Relaxed structures from a DFT study of an N vacancy near the interface of Si3N4 on the polar faces of GaN

They can include metastable forms and reference structures, such as a clean host or a free molecule. Learned potentials proposed many of the starting structures, and made any amorphous part.

A periodic cell (Ga75H21N145Si50, charge -1), relaxed in HSE06:
291
Lattice="11.4786 0 0 -0.4415 11.4701 0 -0.2932 -0.2245 23.9293" pbc="T T T"
H 7.378 10.364 0.029
N 10.187 1.227 0.408
N 0.095 6.565 0.501
N 0.957 3.465 0.72
N 9.25 4.394 0.653
N 1.78 0.444 0.807
N 7.056 1.971 0.836
N 6.203 5.033 0.797
N 2.225 8.84 0.826
N 10.605 9.629 0.775
N 4.342 11.098 0.808
N 3.132 5.753 0.902
N 8.375 7.369 0.925
N 5.319 8.092 0.925
N 4.014 2.726 0.982
N 7.477 10.412 1.028
Ga 8.818 2.493 1.177
Ga 0.444 1.658 1.273
Ga 11.072 4.769 1.268
Ga 1.836 7.003 1.333
Ga 10.212 7.811 1.316
Ga 9.294 10.986 1.309
Ga 6.582 0.28 1.449
Ga 7.947 5.568 1.45
Ga 0.911 10.191 1.358
Ga 3.451 0.922 1.482
Ga 5.826 3.212 1.466
Ga 2.69 4.061 1.529
Ga 4.818 6.278 1.453
Ga 3.968 9.342 1.503
Ga 7.065 8.622 1.554
N 11.047 4.794 3.245
N 0.41 1.728 3.295
N 8.857 2.496 3.257
N 1.746 7.083 3.334
N 10.171 7.834 3.291
N 0.871 10.127 3.34
N 9.277 10.928 3.297
N 6.582 0.194 3.411
N 3.524 0.948 3.432
N 5.736 3.274 3.422
N 7.945 5.551 3.379
N 4.871 6.32 3.417
N 3.957 9.363 3.423
N 2.633 3.999 3.455
N 7.058 8.612 3.465
Ga 9.287 4.255 3.936
Ga 1.726 0.453 3.975
Ga 10.148 1.235 3.967
Ga 7.088 1.993 3.959
Ga 3.974 2.733 4.041
Ga 0.851 3.489 3.974
Ga 6.176 5.042 4.036
Ga 3.075 5.812 3.99
Ga 0.001 6.564 3.965
Ga 8.414 7.335 4.003
Ga 2.165 8.856 4.007
Ga 10.588 9.636 3.953
Ga 7.51 10.427 4
Ga 5.284 8.09 4.062
Ga 4.395 11.155 4.062
N 10.135 1.217 5.945
N 7.052 1.98 5.939
N 0.846 3.501 5.941
N 9.261 4.271 5.91
N -0.029 6.567 5.931
N 10.569 9.639 5.922
N 1.723 0.453 5.956
N 3.947 2.739 5.992
N 6.16 5.036 5.978
N 3.06 5.806 5.956
N 8.384 7.343 5.951
N 5.266 8.096 5.998
N 2.164 8.87 5.962
N 7.493 10.41 5.958
N 4.382 11.155 6.007
Ga 6.599 0.205 6.597
Ga 3.481 0.962 6.617
Ga 0.414 1.726 6.614
Ga 8.808 2.49 6.571
Ga 5.719 3.241 6.59
Ga 2.612 4.019 6.589
Ga 11.018 4.78 6.575
Ga 7.934 5.549 6.553
Ga 4.822 6.3 6.601
Ga 1.74 7.08 6.581
Ga 10.146 7.868 6.581
Ga 7.044 8.622 6.572
Ga 3.927 9.367 6.608
Ga 0.843 10.147 6.608
Ga 9.256 10.906 6.597
N 8.782 2.494 8.532
N 5.691 3.235 8.545
N 11.014 4.787 8.532
N 7.906 5.562 8.496
N 4.808 6.285 8.549
N 1.733 7.085 8.528
N 10.131 7.9 8.538
N 7.017 8.624 8.52
N 3.91 9.353 8.55
N 6.57 0.191 8.562
N 3.467 0.963 8.575
N 0.409 1.725 8.591
N 2.597 4.016 8.553
N 0.835 10.145 8.583
N 9.235 10.904 8.565
Ga 9.228 4.296 9.12
Ga -0.037 6.596 9.133
Ga 8.356 7.352 9.112
Ga 5.252 8.079 9.137
Ga 10.106 1.223 9.187
Ga 7.014 1.976 9.185
Ga 3.918 2.749 9.21
Ga 0.853 3.512 9.232
Ga 6.151 5.015 9.152
Ga 3.03 5.797 9.194
Ga 2.149 8.855 9.214
Ga 7.463 10.394 9.186
Ga 4.339 11.137 9.173
Ga 1.725 0.438 9.272
Ga 10.565 9.674 9.275
N 9.204 4.337 11.045
N 8.345 7.377 11.029
N 10.066 1.239 11.13
N 6.147 4.98 11.106
N 3.006 5.8 11.142
N -0.061 6.632 11.054
N 5.245 8.041 11.075
N 4.283 11.087 11.109
N 6.995 1.958 11.155
N 3.901 2.756 11.168
N 0.832 3.526 11.229
N 2.144 8.83 11.173
N 7.429 10.391 11.159
N 1.721 0.423 11.251
N 10.555 9.739 11.312
Ga 6.476 0.155 11.725
Ga 8.776 2.562 11.691
Ga 10.963 4.864 11.65
Ga 7.876 5.621 11.707
Ga 4.8 6.243 11.705
Ga 10.088 7.895 11.73
Ga 6.995 8.581 11.701
Ga 3.929 9.276 11.744
Ga 0.359 1.708 11.837
Ga 5.67 3.215 11.778
Ga 1.672 7.05 11.814
Ga 3.491 0.959 11.854
Ga 2.605 4.049 11.921
Ga 9.125 10.998 11.863
Ga 0.928 10.104 12.004
H 3.72 1.112 13.439
H 0.222 1.513 13.38
N 8.92 2.951 13.54
N 6.078 0.01 13.556
N 10.779 5.195 13.58
N 8.068 5.772 13.623
N 4.995 6.084 13.604
N 9.967 7.814 13.625
N 6.953 8.268 13.588
N 1.37 7.136 13.731
N 4.03 8.671 13.733
N 2.923 4.271 13.803
N 8.991 -0.002 13.937
N 5.549 3.127 13.878
H -0.038 4.533 14.014
N 1.542 9.82 13.956
H 6.515 3.378 14.11
Si 9.136 4.57 14.072
Si 8.371 7.413 14.149
H 4.241 9.601 14.121
Si 5.463 7.599 14.19
Si -0.247 6.833 14.26
Si 4.522 4.639 14.369
H 0.426 2.651 14.463
Si 2.352 8.341 14.48
H 9.291 10.98 14.49
Si 5.575 1.335 14.595
Si 6.928 11.184 14.635
Si 8.807 1.719 14.707
N 0.523 3.398 15.152
N 7.231 1.38 15.287
Si 2.144 3.907 15.275
Si 0.869 10.593 15.257
N 1.494 0.799 15.526
N 9.179 4.32 15.735
N 10.642 10.641 15.659
N 4.62 0.468 15.909
N 10.082 1.833 15.876
N 3.323 2.733 15.857
N 5.645 7.655 15.897
N 8.424 7.859 15.852
N 6.55 10.184 15.942
N -0.43 6.78 16.001
N 4.656 4.823 16.1
Si 10.582 3.451 16.171
N 2.761 8.051 16.164
Si -0.136 0.796 16.268
Si 2.986 1.175 16.308
H 9.013 5.101 16.354
N 1.908 5.258 16.393
Si 6.989 8.588 16.441
Si 9.767 7.578 16.887
Si 4.327 7.934 16.896
N 1.242 10.019 16.893
Si 5.221 10.872 16.937
Si 4.478 3.337 17
H 6.372 2.062 17.132
Si 3.393 5.388 17.215
Si 0.451 5.748 17.151
Si -0.411 10.194 17.289
N 4.192 9.579 17.529
N 11.036 4.203 17.61
Si 2.462 9.168 17.619
N 5.616 2.355 17.751
H 6.785 6.037 17.796
N 10.254 8.91 17.921
N -0.191 0.316 17.982
N 2.566 1.333 17.966
N 9.367 6.425 18.07
N 4.014 6.704 18.09
N 6.734 0.116 18.212
N 3.427 3.991 18.206
N 6.998 8.76 18.15
H 1.958 0.621 18.343
N 0.562 6.763 18.567
Si 7.888 5.996 18.771
Si 7.272 10.351 18.882
N 9.569 2.208 19.005
Si 2.644 2.708 18.986
Si 10.001 3.882 19.038
Si 5.807 1.299 19.206
H 8.596 2.214 19.292
Si 10.262 0.676 19.358
N 8.317 4.45 19.352
Si 10.53 6.511 19.364
N 2.045 8.88 19.355
N 8.891 10.654 19.433
Si 10.036 9.29 19.621
Si 6.421 8.113 19.72
Si 4.218 6.276 19.816
Si 1.557 7.275 19.931
N 4.87 -0.033 20.024
N 1.278 3.017 20.011
N 10.9 4.976 20.05
N 3.805 2.318 20.166
N 5.362 4.926 20.158
N 2.516 5.862 20.229
N 7.448 6.861 20.21
N 9.845 7.764 20.307
N 4.813 7.921 20.276
N 6.547 9.737 20.318
N 6.39 2.52 20.387
Si 7.072 4.118 20.469
Si 1.084 4.653 20.566
N -0.11 9.896 20.576
Si 1.621 10.121 20.613
N 2.005 0.399 20.659
Si 4.893 3.393 20.795
Si 4.686 9.746 20.818
Si 3.661 0.777 20.897
N 10.802 0.878 21.06
Si 0.861 1.66 21.148
H -0.498 10.719 21.064
N 0.657 7.286 21.529
Si 8.653 7.312 21.463
H 0.06 8.111 21.51
N 3.048 9.935 21.697
Si 7.162 10.008 21.93
N 8.254 0.15 22.178
N 9.447 2.903 22.226
N 7.253 4.553 22.16
N 0.825 4.689 22.274
N 9.548 5.977 22.338
N 8.099 8.654 22.321
H 7.441 0.733 22.389
Si 9.607 1.277 22.396
N 5.437 10.101 22.416
N 4.631 3.679 22.462
N 4.004 0.998 22.565
Si -0.159 6.089 22.615
H 5.286 6.227 22.67
Si 8.862 4.345 22.774
Si 1.24 3.15 22.967
Si 5.765 4.861 22.976
Si 4.005 10.858 22.986
Si 3.565 2.555 23.19
H 2 8.63 23.736
H 10.254 9.406 23.685
H 8.015 7.309 23.845
H 5.057 7.913 23.836

A periodic cell (Ga150H42N291Si100, charge +1), relaxed in HSE06:
583
Lattice="11.0371 11.4701 0 -11.9201 11.4701 0 -0.2932 -0.2245 23.9293" pbc="T T T"
H 7.259 10.324 0.022
H -4.288 10.374 0.015
N -1.811 12.709 0.416
N 9.698 12.694 0.411
N 0.046 6.593 0.519
N -0.391 18.105 0.554
N 0.796 3.478 0.676
N -2.3 4.409 0.679
N -5.225 13.532 0.651
N -2.719 15.889 0.667
N 3.103 5.775 0.836
N 2.166 8.848 0.827
N -0.949 9.628 0.777
N -7.173 11.038 0.803
N 4.288 11.092 0.772
N -10.188 11.933 0.787
N 6.543 13.439 0.805
N 3.394 14.18 0.833
N 0.33 15.035 0.827
N -5.69 16.529 0.813
N 5.683 16.457 0.758
N 1.732 20.324 0.844
N -1.354 21.137 0.783
N -3.176 7.373 0.917
N -6.209 8.074 0.91
N 5.28 8.11 0.896
N 1.221 11.901 0.852
N -7.843 14.172 0.909
N 2.621 17.249 0.892
N -3.57 18.879 0.934
N 7.419 10.418 1.011
N -4.089 10.46 1
Ga -3.227 13.999 1.143
Ga 8.289 13.971 1.238
Ga 0.403 1.661 1.314
Ga 2.651 4.029 1.274
Ga -0.483 4.821 1.349
Ga 1.8 7.005 1.338
Ga -1.334 7.819 1.334
Ga -2.254 10.965 1.31
Ga 9.232 10.981 1.316
Ga -0.054 13.158 1.35
Ga 4.778 6.305 1.406
Ga -10.606 10.214 1.371
Ga 0.835 10.173 1.384
Ga 6.078 11.748 1.445
Ga -8.517 12.397 1.444
Ga 2.918 12.373 1.448
Ga 5.247 14.647 1.403
Ga -0.94 16.348 1.418
Ga 4.319 17.728 1.431
Ga 1.351 18.5 1.388
Ga -1.742 19.344 1.36
Ga -3.633 5.57 1.452
Ga -4.478 8.636 1.548
Ga -7.565 9.303 1.532
Ga 3.911 9.347 1.494
Ga -5.451 11.745 1.472
Ga 2.151 15.552 1.469
Ga -3.99 17.103 1.496
Ga 7.013 8.637 1.569
Ga -6.192 14.874 1.722
N -3.184 13.97 3.173
N 0.361 1.733 3.298
N 2.59 3.982 3.297
N -0.49 4.811 3.279
N 1.703 7.078 3.324
N -1.366 7.838 3.296
N -2.265 10.935 3.283
N 9.223 10.941 3.295
N -0.105 13.218 3.324
N 8.356 13.974 3.256
N -0.953 16.3 3.336
N -1.793 19.331 3.319
N 0.388 21.608 3.346
N -3.6 5.553 3.37
N 4.831 6.325 3.38
N -7.562 9.364 3.438
N 3.907 9.367 3.41
N 0.812 10.118 3.355
N -5.389 11.703 3.395
N 6.087 11.668 3.398
N -8.437 12.422 3.402
N 3.023 12.419 3.398
N 5.21 14.733 3.364
N 2.128 15.472 3.409
N -4.018 17.046 3.406
N 4.379 17.788 3.396
N 1.255 18.562 3.366
N -4.474 8.625 3.453
N 7.01 8.619 3.471
N -6.225 14.777 3.559
Ga 0.83 3.504 3.946
Ga 3.029 5.782 3.938
Ga -1.381 1.244 3.978
Ga -2.252 4.267 3.953
Ga -0.042 6.582 3.983
Ga -3.123 7.336 4.007
Ga 2.121 8.851 4.012
Ga -0.947 9.637 3.967
Ga -4.023 10.43 4.006
Ga 7.457 10.439 4.01
Ga -10.234 11.928 3.984
Ga 1.231 11.919 3.978
Ga -1.847 12.709 3.958
Ga -4.89 13.46 4.041
Ga 6.572 13.469 3.95
Ga -8.046 14.209 4.044
Ga 3.46 14.203 4.027
Ga 0.364 14.979 3.999
Ga -2.708 15.733 3.969
Ga 5.668 16.497 4.021
Ga 2.588 17.275 3.99
Ga -0.489 18.073 4.026
Ga -3.544 18.836 4.038
Ga 1.679 20.337 4.033
Ga -1.375 21.134 3.975
Ga -6.24 8.079 4.07
Ga 5.229 8.098 4.062
Ga -7.142 11.161 4.07
Ga 4.338 11.162 4.054
Ga -5.785 16.583 4.105
N -1.379 1.226 5.942
N 0.822 3.51 5.915
N -2.256 4.275 5.909
N 3.028 5.796 5.918
N -0.063 6.576 5.934
N -3.134 7.345 5.947
N -0.955 9.646 5.925
N 1.241 11.925 5.95
N -1.839 12.699 5.927
N 6.568 13.457 5.922
N -2.706 15.734 5.921
N -1.384 21.124 5.934
N -5.359 5.031 5.96
N -6.247 8.095 5.998
N 5.228 8.099 5.993
N -9.348 8.877 5.976
N 2.129 8.869 5.959
N -4.029 10.417 5.952
N 7.457 10.417 5.96
N -7.13 11.163 6.005
N 4.341 11.16 5.995
N -10.226 11.931 5.955
N -4.904 13.453 5.974
N -8.019 14.216 5.985
N 3.461 14.211 5.975
N 0.368 14.979 5.95
N -5.793 16.527 6.016
N 2.583 17.274 5.952
N -0.507 18.051 5.968
N -3.568 18.822 5.972
Ga 0.384 1.738 6.611
Ga -2.712 2.495 6.573
Ga 2.574 4.027 6.6
Ga -0.491 4.782 6.569
Ga -3.587 5.55 6.554
Ga -6.69 6.296 6.603
Ga 4.772 6.312 6.616
Ga 1.714 7.075 6.575
Ga -1.371 7.871 6.588
Ga -4.469 8.623 6.58
Ga 7.005 8.63 6.586
Ga -7.582 9.369 6.618
Ga 3.891 9.373 6.61
Ga 0.807 10.146 6.611
Ga -10.667 10.157 6.626
Ga -2.264 10.912 6.601
Ga 9.22 10.917 6.608
Ga -5.36 11.67 6.626
Ga 6.118 11.681 6.597
Ga -8.473 12.437 6.631
Ga 3.001 12.435 6.618
Ga -0.066 13.199 6.613
Ga -3.146 13.963 6.61
Ga -6.249 14.723 6.607
Ga 5.234 14.711 6.589
Ga 2.138 15.492 6.601
Ga -0.938 16.256 6.591
Ga -4.015 17.032 6.588
Ga 1.274 18.554 6.599
Ga -1.807 19.357 6.611
N -2.719 2.496 8.527
N -0.483 4.786 8.525
N -3.596 5.563 8.492
N -6.688 6.287 8.548
N 1.718 7.081 8.521
N -1.368 7.899 8.538
N -4.479 8.628 8.521
N 6.995 8.626 8.527
N 3.891 9.354 8.549
N 5.226 14.705 8.539
N -0.929 16.26 8.542
N -4.032 17.035 8.517
N 1.277 18.558 8.539
N 0.391 1.73 8.585
N 2.577 4.018 8.556
N 4.783 6.289 8.557
N -7.585 9.357 8.555
N 0.815 10.144 8.581
N -10.661 10.15 8.592
N -2.266 10.909 8.563
N 9.215 10.909 8.568
N -5.371 11.663 8.576
N 6.105 11.663 8.557
N -8.471 12.436 8.582
N 3.002 12.434 8.572
N -0.057 13.195 8.586
N -3.158 13.967 8.552
N -6.252 14.707 8.553
N 2.136 15.488 8.556
N -1.808 19.377 8.557
Ga -2.27 4.298 9.119
Ga -0.053 6.595 9.129
Ga -3.142 7.35 9.117
Ga -6.242 8.08 9.144
Ga 5.232 8.083 9.149
Ga -2.709 15.77 9.145
Ga -0.494 18.07 9.144
Ga -3.583 18.828 9.131
Ga -1.391 1.229 9.188
Ga 0.833 3.513 9.238
Ga -5.348 5.014 9.154
Ga 3.009 5.798 9.208
Ga -9.345 8.859 9.225
Ga 2.131 8.853 9.214
Ga -4.033 10.395 9.199
Ga 7.443 10.398 9.19
Ga -7.16 11.139 9.19
Ga 4.318 11.139 9.175
Ga -1.831 12.693 9.201
Ga -4.927 13.449 9.202
Ga 6.552 13.448 9.183
Ga -8.024 14.222 9.225
Ga 3.456 14.218 9.213
Ga 0.393 14.981 9.238
Ga -5.791 16.49 9.165
Ga 2.574 17.269 9.201
Ga -0.933 9.674 9.276
Ga -10.214 11.914 9.282
Ga 1.263 11.908 9.274
Ga -1.373 21.153 9.288
N -2.279 4.335 11.044
N -3.135 7.373 11.032
N -3.577 18.845 11.044
N -1.415 1.24 11.13
N -5.336 4.979 11.105
N -0.062 6.628 11.05
N -6.232 8.043 11.079
N 5.243 8.038 11.084
N -7.198 11.088 11.124
N 4.278 11.085 11.111
N -1.856 12.708 11.139
N -2.718 15.805 11.064
N -5.778 16.449 11.116
N 2.565 17.272 11.146
N -0.5 18.102 11.063
N 0.829 3.525 11.235
N 3.002 5.795 11.154
N -9.334 8.833 11.181
N 2.143 8.825 11.172
N -4.05 10.392 11.168
N 7.428 10.389 11.159
N -4.927 13.429 11.168
N 6.551 13.427 11.151
N -8.024 14.225 11.179
N 3.455 14.222 11.167
N 0.389 14.995 11.233
N -0.927 9.736 11.311
N -10.202 11.896 11.259
N 1.274 11.891 11.254
N -1.367 21.211 11.32
Ga -0.519 4.862 11.649
Ga -2.706 2.56 11.692
Ga -3.606 5.617 11.71
Ga -6.678 6.245 11.707
Ga 4.795 6.241 11.716
Ga -1.389 7.89 11.73
Ga -4.48 8.58 11.708
Ga 6.995 8.582 11.71
Ga 3.927 9.274 11.749
Ga -5.445 11.625 11.734
Ga 6.033 11.623 11.716
Ga -3.144 14.03 11.709
Ga -0.955 16.335 11.658
Ga -4.047 17.089 11.722
Ga -1.829 19.365 11.736
Ga 0.353 1.708 11.844
Ga 1.67 7.047 11.815
Ga -7.548 9.275 11.753
Ga -0.085 13.179 11.845
Ga -6.255 14.683 11.787
Ga 5.225 14.682 11.771
Ga 1.235 18.522 11.82
Ga 2.603 4.046 11.936
Ga -2.35 10.996 11.867
Ga 9.125 10.998 11.863
Ga -8.432 12.429 11.87
Ga 3.046 12.427 11.855
Ga 2.166 15.519 11.92
Ga -10.55 10.106 12.009
Ga 0.927 10.098 12
H 0.219 1.507 13.39
H 3.296 12.577 13.44
H -0.224 12.988 13.388
N -2.539 2.942 13.545
H -8.191 12.578 13.454
N -0.685 5.186 13.583
N -3.395 5.765 13.625
N -6.46 6.088 13.603
N 5.007 6.074 13.615
N -1.487 7.804 13.627
N -4.499 8.269 13.597
N 6.973 8.261 13.598
N -5.818 11.482 13.57
N 5.661 11.471 13.55
N -2.973 14.416 13.56
N -1.12 16.667 13.59
N -3.835 17.234 13.637
N -1.932 19.281 13.632
N 1.393 7.117 13.738
N -7.423 8.672 13.745
N 4.05 8.659 13.744
N 0.954 18.61 13.741
N 2.948 4.247 13.821
N 2.512 15.743 13.797
N -2.899 11.47 13.948
N 8.578 11.459 13.937
N -6.349 14.588 13.893
N 5.135 14.59 13.869
H -0.018 4.524 14.006
N -9.909 9.827 13.965
N 1.563 9.8 13.956
H -0.453 16.005 14.013
Si -2.328 4.562 14.073
Si -3.082 7.404 14.148
H -7.21 9.605 14.126
H 4.258 9.592 14.128
H -5.38 14.841 14.111
H 6.105 14.84 14.088
Si -2.761 16.038 14.083
Si -5.988 7.598 14.196
Si 5.486 7.587 14.197
Si -3.526 18.875 14.151
Si -0.225 6.822 14.261
Si -0.662 18.306 14.263
Si -7.374 16.097 14.381
Si 4.115 16.106 14.358
H 0.448 2.649 14.461
Si 2.376 8.322 14.482
H -2.159 10.973 14.494
H 9.318 10.967 14.484
H 0.02 14.122 14.461
Si 1.938 19.815 14.487
Si -4.519 11.181 14.637
Si 6.954 11.169 14.624
Si -6.316 12.803 14.609
Si 5.161 12.797 14.582
Si -3.08 13.186 14.726
Si 8.39 13.177 14.708
N 0.548 3.388 15.159
Si 0.899 10.588 15.249
N 0.121 14.865 15.155
Si 2.172 3.884 15.291
Si -10.571 10.606 15.265
N -4.658 12.843 15.308
N 6.814 12.834 15.287
Si 1.741 15.38 15.268
N 1.084 12.265 15.503
N -10.391 12.279 15.563
N -2.279 4.316 15.74
N -0.804 10.642 15.672
N -2.702 15.793 15.75
N -1.239 22.117 15.674
N 2.927 14.207 15.845
N -1.384 1.828 15.902
N -5.793 7.648 15.907
N 5.682 7.626 15.908
N -3.015 7.845 15.856
N -4.887 10.173 15.942
N 6.578 10.159 15.928
N -7.262 11.933 15.935
N 4.21 11.926 15.901
N -1.809 13.307 15.916
N -8.565 14.192 15.896
N -3.46 19.316 15.858
N -0.395 6.767 16.011
N -0.828 18.26 16.012
N -7.229 16.28 16.118
N 4.264 16.294 16.09
Si -0.873 3.45 16.167
N 2.795 8.02 16.174
N -8.678 8.057 16.178
Si -1.291 14.931 16.172
Si -0.108 0.801 16.284
Si -0.533 12.268 16.277
Si 2.579 12.645 16.274
H -2.44 5.104 16.351
N 1.944 5.228 16.42
Si -4.444 8.58 16.438
Si 7.023 8.57 16.436
Si -8.898 12.635 16.351
H -2.86 16.582 16.361
N 1.514 16.73 16.395
Si -1.675 7.568 16.893
Si -7.11 7.932 16.902
Si 4.367 7.906 16.905
N -10.187 10.031 16.905
N 1.287 10.017 16.888
Si -6.207 10.858 16.931
Si 5.257 10.851 16.915
Si -2.114 19.053 16.888
Si -7.399 14.797 17.019
Si 4.09 14.804 16.983
H -5.524 13.508 17.111
H 5.96 13.501 17.066
Si 3.428 5.366 17.233
Si 0.485 5.731 17.153
Si 3.006 16.861 17.2
Si 0.064 17.235 17.152
Si -0.365 10.186 17.289
Si -0.802 21.667 17.294
N -7.229 9.574 17.544
N 4.235 9.558 17.523
N -0.421 4.197 17.612
Si 2.503 9.147 17.593
Si -8.965 9.179 17.623
N -0.832 15.691 17.61
N 5.239 13.813 17.72
N -6.252 13.812 17.763
H -5.103 17.513 17.845
H -4.68 6.064 17.852
N -1.171 8.898 17.93
N 2.138 12.825 17.918
N -1.618 20.383 17.923
N -0.151 0.311 18.006
N -0.579 11.772 17.997
N -9.304 12.785 18.026
N -2.083 6.42 18.086
N 4.055 6.677 18.114
N -2.505 17.908 18.088
N 3.614 18.169 18.099
N 7.057 8.74 18.15
N -4.394 8.761 18.153
N -5.098 11.576 18.199
N 6.377 11.573 18.173
N 3.055 15.471 18.201
N 3.492 3.98 18.25
H -9.984 12.11 18.35
H 1.593 12.084 18.329
N 0.604 6.724 18.585
H -3.14 13.62 18.631
H 8.262 13.622 18.603
N 0.179 18.24 18.588
Si -3.556 6 18.801
Si -3.973 17.464 18.788
Si 7.331 10.335 18.869
Si -4.107 10.353 18.873
Si 2.232 14.195 18.931
Si -1.449 3.883 19.035
Si -9.214 14.17 19.034
Si -1.829 15.363 19.042
N -1.872 2.202 19.062
N -2.25 13.679 19.118
Si -6.03 12.725 19.178
Si 5.442 12.739 19.156
N -3.142 4.434 19.347
N 2.099 8.829 19.331
N -3.541 15.892 19.307
Si -0.911 6.493 19.368
N -9.366 8.897 19.369
Si -1.547 12.145 19.407
Si 9.859 12.142 19.382
Si -1.336 17.996 19.369
N -2.495 10.662 19.475
N 8.939 10.65 19.459
Si -1.368 9.282 19.628
Si -1.819 20.775 19.613
Si -4.981 8.125 19.714
Si 6.491 8.095 19.718
Si 4.274 6.245 19.83
Si 3.826 17.748 19.817
Si 1.603 7.244 19.932
Si 1.172 18.772 19.946
N -6.995 11.417 20.006
N 4.53 11.381 19.961
N 0.871 14.509 19.97
N 1.333 3.005 20.066
N -0.555 4.952 20.062
N 3.382 13.743 20.102
N -0.975 16.46 20.073
N -8.078 13.795 20.248
N -6.475 16.355 20.223
N 4.964 16.373 20.174
N -4.402 18.319 20.247
N 2.561 5.837 20.278
N -3.983 6.868 20.254
N -1.573 7.756 20.309
N -6.59 7.926 20.259
N 4.889 7.885 20.284
N 6.612 9.724 20.313
N -4.844 9.759 20.314
N 2.12 17.351 20.274
N -2.005 19.258 20.316
Si -4.397 4.057 20.435
N -5.45 13.918 20.383
N 5.946 13.951 20.368
Si -4.751 15.505 20.426
N 1.692 11.781 20.496
N -0.474 21.409 20.544
Si 1.122 4.648 20.606
N -0.033 9.872 20.593
Si -9.776 10.123 20.644
Si 1.707 10.051 20.569
Si 0.7 16.144 20.608
Si -6.703 9.724 20.796
Si 4.76 9.709 20.799
N -9.813 11.875 20.843
Si 3.325 12.187 20.794
Si -6.934 14.815 20.831
Si 4.441 14.828 20.754
Si -8.139 12.252 20.953
Si 0.695 13.071 21.043
N -0.629 0.896 21.092
H -0.392 10.681 21.11
N -0.924 12.405 21.126
H -0.871 22.2 21.066
Si 0.938 1.667 21.196
N 0.695 7.302 21.547
Si -2.772 7.363 21.465
H 0.14 8.156 21.512
Si -3.209 18.85 21.462
H -0.295 19.707 21.505
N 0.277 18.867 21.563
N -8.336 9.883 21.709
N 3.117 9.868 21.666
H -4.328 12.372 21.832
Si -4.202 10.061 21.912
Si 7.22 10.057 21.913
N 7.83 11.719 22.147
N -3.555 11.751 22.088
N -4.423 15.8 22.146
N -4.182 4.348 22.172
N 0.75 4.724 22.303
N -3.234 8.744 22.321
N 8.189 8.731 22.322
N 0.355 16.311 22.323
N -1.942 6.003 22.354
N -5.922 10.023 22.418
N 5.499 10.098 22.405
N 4.047 15.099 22.407
N -2.318 17.532 22.369
N -1.55 3.011 22.464
H 7.016 12.257 22.458
N 3.628 12.394 22.47
Si -2.115 12.73 22.468
Si 9.246 12.705 22.464
N 1.24 13.763 22.531
N -1.76 14.505 22.513
N -6.997 15.014 22.534
H -6.089 6.132 22.575
Si -0.166 6.163 22.633
H 5.63 6.163 22.587
N -7.572 12.349 22.569
Si -0.565 17.729 22.655
Si -2.587 4.4 22.832
Si -2.854 15.897 22.817
Si 0.208 3.204 22.87
Si 5.292 16.211 22.936
Si -7.374 10.703 22.989
Si 4.033 10.81 22.951
Si 2.983 13.862 23.042
Si -0.033 14.826 23.034
Si -5.917 16.262 22.974
Si -7.054 13.625 23.503
H 1.935 8.634 23.736
H -1.313 9.384 23.687
H -1.726 20.892 23.695
H -3.517 7.302 23.837
H -6.477 7.901 23.821
H 5.028 7.958 23.809
H 1.512 20.089 23.754
H -3.915 18.815 23.853
